Relaxed structures: Fm-3m RbH(110) on R-3m Sb2Te3(0001)

6 cells of RbH(110) on 10 of Sb2Te3(0001), with [1-1-2] along [10-10]; the film is strained by +3.7% and +1.6% in the plane and −1.4% along its normal. The learned potential PET-MAD placed the film on the substrate, for up to three pairs of terminations. DFT then relaxed up to 6 Å on each side of the interface, with the rest of the substrate held and the rest of the film rigid, and the same atoms of each slab alone.

The interface (54 H, 54 Rb, 60 Sb and 90 Te atoms), relaxed in r2SCAN+rVV10:
258
Lattice="0 7.4168 0 -21.4103 0 0 0 0 61.44" pbc="T T F"
Te -21.406 0 6.873
Te -17.124 0 6.873
Te -12.842 0 6.873
Te -8.559 0 6.873
Te -4.277 0 6.873
Te -19.265 3.709 6.873
Te -14.982 3.709 6.873
Te -10.7 3.709 6.873
Te -6.418 3.709 6.873
Te -2.136 3.709 6.873
Sb -19.265 1.239 8.564
Sb -14.983 1.239 8.564
Sb -10.701 1.239 8.564
Sb -6.419 1.239 8.564
Sb -2.137 1.239 8.564
Sb -21.406 4.948 8.564
Sb -17.124 4.948 8.564
Sb -12.842 4.948 8.564
Sb -8.56 4.948 8.564
Sb -4.278 4.948 8.564
Te -17.126 2.474 10.536
Te -12.844 2.474 10.536
Te -8.562 2.474 10.536
Te -4.28 2.474 10.536
Te 0.002 2.474 10.536
Te -19.267 6.183 10.536
Te -14.985 6.183 10.536
Te -10.703 6.183 10.536
Te -6.421 6.183 10.536
Te -2.139 6.183 10.536
Sb -17.128 0 12.504
Sb -12.846 0 12.504
Sb -8.564 0 12.504
Sb -4.282 0 12.504
Sb 0 0 12.504
Sb -19.269 3.708 12.504
Sb -14.987 3.708 12.504
Sb -10.705 3.708 12.504
Sb -6.423 3.708 12.504
Sb -2.141 3.708 12.504
Te -19.269 1.236 14.205
Te -14.987 1.236 14.205
Te -10.705 1.236 14.205
Te -6.423 1.236 14.205
Te -2.141 1.236 14.205
Te -17.128 4.944 14.205
Te -12.846 4.944 14.205
Te -8.564 4.944 14.205
Te -4.282 4.944 14.205
Te 0 4.944 14.205
Te -17.128 2.472 17.233
Te -12.846 2.472 17.233
Te -8.564 2.472 17.233
Te -4.282 2.472 17.233
Te 0 2.472 17.233
Te -19.269 6.181 17.233
Te -14.987 6.181 17.233
Te -10.705 6.181 17.233
Te -6.423 6.181 17.233
Te -2.141 6.181 17.233
Sb -17.128 0 18.935
Sb -12.846 0 18.935
Sb -8.564 0 18.935
Sb -4.282 0 18.935
Sb 0 0 18.935
Sb -19.269 3.708 18.935
Sb -14.987 3.708 18.935
Sb -10.705 3.708 18.935
Sb -6.423 3.708 18.935
Sb -2.141 3.708 18.935
Te -19.269 1.236 20.909
Te -14.987 1.236 20.909
Te -10.705 1.236 20.909
Te -6.423 1.236 20.909
Te -2.141 1.236 20.909
Te -17.128 4.944 20.909
Te -12.846 4.944 20.909
Te -8.564 4.944 20.909
Te -4.282 4.944 20.909
Te 0 4.944 20.909
Sb -17.128 2.472 22.882
Sb -12.846 2.472 22.882
Sb -8.564 2.472 22.882
Sb -4.282 2.472 22.882
Sb 0 2.472 22.882
Sb -19.269 6.181 22.882
Sb -14.987 6.181 22.882
Sb -10.705 6.181 22.882
Sb -6.423 6.181 22.882
Sb -2.141 6.181 22.882
Te -17.128 0 24.584
Te -12.846 0 24.584
Te -8.564 0 24.584
Te -4.282 0 24.584
Te 0 0 24.584
Te -19.269 3.708 24.584
Te -14.987 3.708 24.584
Te -10.705 3.708 24.584
Te -6.423 3.708 24.584
Te -2.141 3.708 24.584
Te -19.269 1.236 27.612
Te -14.987 1.236 27.612
Te -10.705 1.236 27.612
Te -6.423 1.236 27.612
Te -2.141 1.236 27.612
Te -17.128 4.944 27.612
Te -12.846 4.944 27.612
Te -8.564 4.944 27.612
Te -4.282 4.944 27.612
Te 0 4.944 27.612
Sb -17.128 2.472 29.314
Sb -12.846 2.472 29.314
Sb -8.564 2.472 29.314
Sb -4.282 2.472 29.314
Sb 0 2.472 29.314
Sb -19.269 6.181 29.314
Sb -14.987 6.181 29.314
Sb -10.705 6.181 29.314
Sb -6.423 6.181 29.314
Sb -2.141 6.181 29.314
Te -17.125 0.007 31.31
Te -19.257 3.72 31.324
Te -14.995 3.699 31.333
Te -10.708 3.696 31.311
Te -6.419 3.677 31.294
Te -2.142 3.704 31.269
Te -12.854 7.398 31.347
Te -8.575 7.395 31.288
Te -4.277 7.409 31.276
Te 0.002 7.409 31.301
Sb -4.334 4.971 33.239
Sb -14.952 1.19 33.349
Sb -10.711 1.22 33.27
Sb -6.408 1.218 33.298
Sb -2.12 1.243 33.269
Sb -19.321 1.261 33.268
Sb -17.111 4.95 33.287
Sb -12.882 4.929 33.345
Sb -8.502 4.894 33.266
Sb -0.009 4.939 33.282
Te -4.268 2.493 34.929
Te -10.653 6.124 34.933
Te -2.184 6.163 34.94
Te -8.542 2.413 34.99
Te -17.172 2.471 34.968
Te -0.018 2.466 35.026
Te -19.312 6.201 34.962
Te -6.398 6.155 35.034
Te -12.82 2.435 35.051
Te -14.978 6.152 35.094
Rb -15.296 1.997 38.138
Rb -18.806 4.434 38.15
Rb -8.362 4.419 38.146
Rb -0.769 7.362 38.119
H -10.107 1.936 38.214
H -3.155 3.857 38.156
H -13.616 4.479 38.181
H -17.082 6.971 38.16
Rb -11.922 6.969 38.208
Rb -4.918 1.578 38.33
H -6.634 6.702 38.344
H -20.538 2.177 38.352
Rb -4.675 5.469 40.032
H -20.673 5.781 40.018
H -2.835 0.582 40.061
Rb -8.354 0.681 40.149
Rb -18.822 0.787 40.136
H -13.619 0.772 40.137
H -6.568 3.104 40.122
H -17.07 3.239 40.111
Rb -11.84 3.23 40.102
Rb -1.103 3.329 40.055
Rb -15.362 5.708 40.113
H -10.114 5.67 40.104
Rb -4.65 1.932 42.212
H -20.721 2 42.206
Rb -15.351 1.998 42.239
H -10.054 1.971 42.243
Rb -8.244 4.436 42.206
H -2.88 4.417 42.215
Rb -18.939 4.462 42.199
H -13.589 4.466 42.233
H -17.141 6.928 42.239
Rb -11.824 6.923 42.246
H -6.438 6.894 42.203
Rb -1.093 6.928 42.209
Rb -18.937 0.742 44.271
H -13.584 0.742 44.271
Rb -8.232 0.742 44.271
H -2.879 0.742 44.271
H -17.153 3.214 44.271
Rb -11.8 3.214 44.271
H -6.447 3.214 44.271
Rb -1.095 3.214 44.271
H -20.721 5.687 44.271
Rb -15.368 5.687 44.271
H -10.016 5.687 44.271
Rb -4.663 5.687 44.271
H -20.721 1.978 46.349
Rb -15.368 1.978 46.349
H -10.016 1.978 46.349
Rb -4.663 1.978 46.349
Rb -18.937 4.45 46.349
H -13.584 4.45 46.349
Rb -8.232 4.45 46.349
H -2.879 4.45 46.349
H -17.153 6.923 46.349
Rb -11.8 6.923 46.349
H -6.447 6.923 46.349
Rb -1.095 6.923 46.349
Rb -18.937 0.742 48.427
H -13.584 0.742 48.427
Rb -8.232 0.742 48.427
H -2.879 0.742 48.427
H -17.153 3.214 48.427
Rb -11.8 3.214 48.427
H -6.447 3.214 48.427
Rb -1.095 3.214 48.427
H -20.721 5.687 48.427
Rb -15.368 5.687 48.427
H -10.016 5.687 48.427
Rb -4.663 5.687 48.427
H -20.721 1.974 50.413
H -10.016 1.974 50.413
H -13.585 4.447 50.413
H -2.88 4.447 50.413
H -17.153 6.919 50.413
H -6.448 6.919 50.413
Rb -15.372 1.981 50.49
Rb -4.667 1.981 50.49
Rb -18.941 4.453 50.49
Rb -8.236 4.453 50.49
Rb -11.804 6.925 50.49
Rb -1.099 6.925 50.49
Rb -18.933 0.744 52.549
Rb -8.228 0.744 52.549
Rb -11.796 3.216 52.549
Rb -1.091 3.216 52.549
Rb -15.365 5.689 52.549
Rb -4.66 5.689 52.549
H -13.586 0.738 52.65
H -2.881 0.738 52.65
H -17.154 3.21 52.65
H -6.449 3.21 52.65
H -20.723 5.682 52.65
H -10.018 5.682 52.65
H -20.721 1.973 54.398
H -10.016 1.973 54.398
H -13.585 4.446 54.398
H -2.88 4.446 54.398
H -17.153 6.918 54.398
H -6.448 6.918 54.398
Rb -15.37 1.979 54.558
Rb -4.665 1.979 54.558
Rb -18.939 4.452 54.558
Rb -8.234 4.452 54.558
Rb -11.802 6.924 54.558
Rb -1.097 6.924 54.558

The strained slab of Fm-3m RbH(110) alone (54 H and 54 Rb atoms), relaxed in r2SCAN+rVV10:
108
Lattice="0 7.4168 0 -21.4103 0 0 0 0 30.24" pbc="T T F"
Rb -15.315 2.06 6.91
Rb -4.61 2.06 6.91
Rb -18.884 4.532 6.91
Rb -8.178 4.532 6.91
Rb -11.747 7.005 6.91
Rb -1.042 7.005 6.91
H -20.669 2.053 7.069
H -9.964 2.053 7.069
H -13.533 4.525 7.069
H -2.828 4.525 7.069
H -17.101 6.997 7.069
H -6.396 6.997 7.069
H -13.531 0.819 8.818
H -2.825 0.819 8.818
H -17.099 3.291 8.818
H -6.394 3.291 8.818
H -20.667 5.763 8.818
H -9.962 5.763 8.818
Rb -18.879 0.826 8.92
Rb -8.174 0.826 8.92
Rb -11.742 3.299 8.92
Rb -1.037 3.299 8.92
Rb -15.31 5.771 8.92
Rb -4.605 5.771 8.92
Rb -15.308 2.066 10.98
Rb -4.603 2.066 10.98
Rb -18.877 4.538 10.98
Rb -8.171 4.538 10.98
Rb -11.74 7.011 10.98
Rb -1.035 7.011 10.98
H -20.662 2.059 11.054
H -9.957 2.059 11.054
H -13.525 4.531 11.054
H -2.82 4.531 11.054
H -17.094 7.003 11.054
H -6.389 7.003 11.054
Rb -18.874 0.829 13.043
H -13.522 0.829 13.043
Rb -8.169 0.829 13.043
H -2.817 0.829 13.043
H -17.09 3.301 13.043
Rb -11.738 3.301 13.043
H -6.385 3.301 13.043
Rb -1.032 3.301 13.043
H -20.659 5.773 13.043
Rb -15.306 5.773 13.043
H -9.953 5.773 13.043
Rb -4.601 5.773 13.043
H -20.659 2.065 15.121
Rb -15.306 2.065 15.121
H -9.953 2.065 15.121
Rb -4.601 2.065 15.121
Rb -18.874 4.537 15.121
H -13.522 4.537 15.121
Rb -8.169 4.537 15.121
H -2.817 4.537 15.121
H -17.09 7.009 15.121
Rb -11.738 7.009 15.121
H -6.385 7.009 15.121
Rb -1.032 7.009 15.121
Rb -18.874 0.829 17.199
H -13.522 0.829 17.199
Rb -8.169 0.829 17.199
H -2.817 0.829 17.199
H -17.09 3.301 17.199
Rb -11.738 3.301 17.199
H -6.385 3.301 17.199
Rb -1.032 3.301 17.199
H -20.659 5.773 17.199
Rb -15.306 5.773 17.199
H -9.953 5.773 17.199
Rb -4.601 5.773 17.199
H -20.659 2.061 19.185
H -9.954 2.061 19.185
H -13.522 4.533 19.185
H -2.817 4.533 19.185
H -17.091 7.005 19.185
H -6.385 7.005 19.185
Rb -15.31 2.067 19.263
Rb -4.605 2.067 19.263
Rb -18.878 4.54 19.263
Rb -8.173 4.54 19.263
Rb -11.741 7.012 19.263
Rb -1.036 7.012 19.263
Rb -18.87 0.831 21.321
Rb -8.165 0.831 21.321
Rb -11.734 3.303 21.321
Rb -1.029 3.303 21.321
Rb -15.302 5.775 21.321
Rb -4.597 5.775 21.321
H -13.523 0.824 21.422
H -2.818 0.824 21.422
H -17.092 3.296 21.422
H -6.387 3.296 21.422
H -20.66 5.769 21.422
H -9.955 5.769 21.422
H -20.659 2.06 23.17
H -9.954 2.06 23.17
H -13.522 4.532 23.17
H -2.817 4.532 23.17
H -17.091 7.005 23.17
H -6.386 7.005 23.17
Rb -15.308 2.066 23.33
Rb -4.603 2.066 23.33
Rb -18.876 4.538 23.33
Rb -8.171 4.538 23.33
Rb -11.739 7.011 23.33
Rb -1.034 7.011 23.33
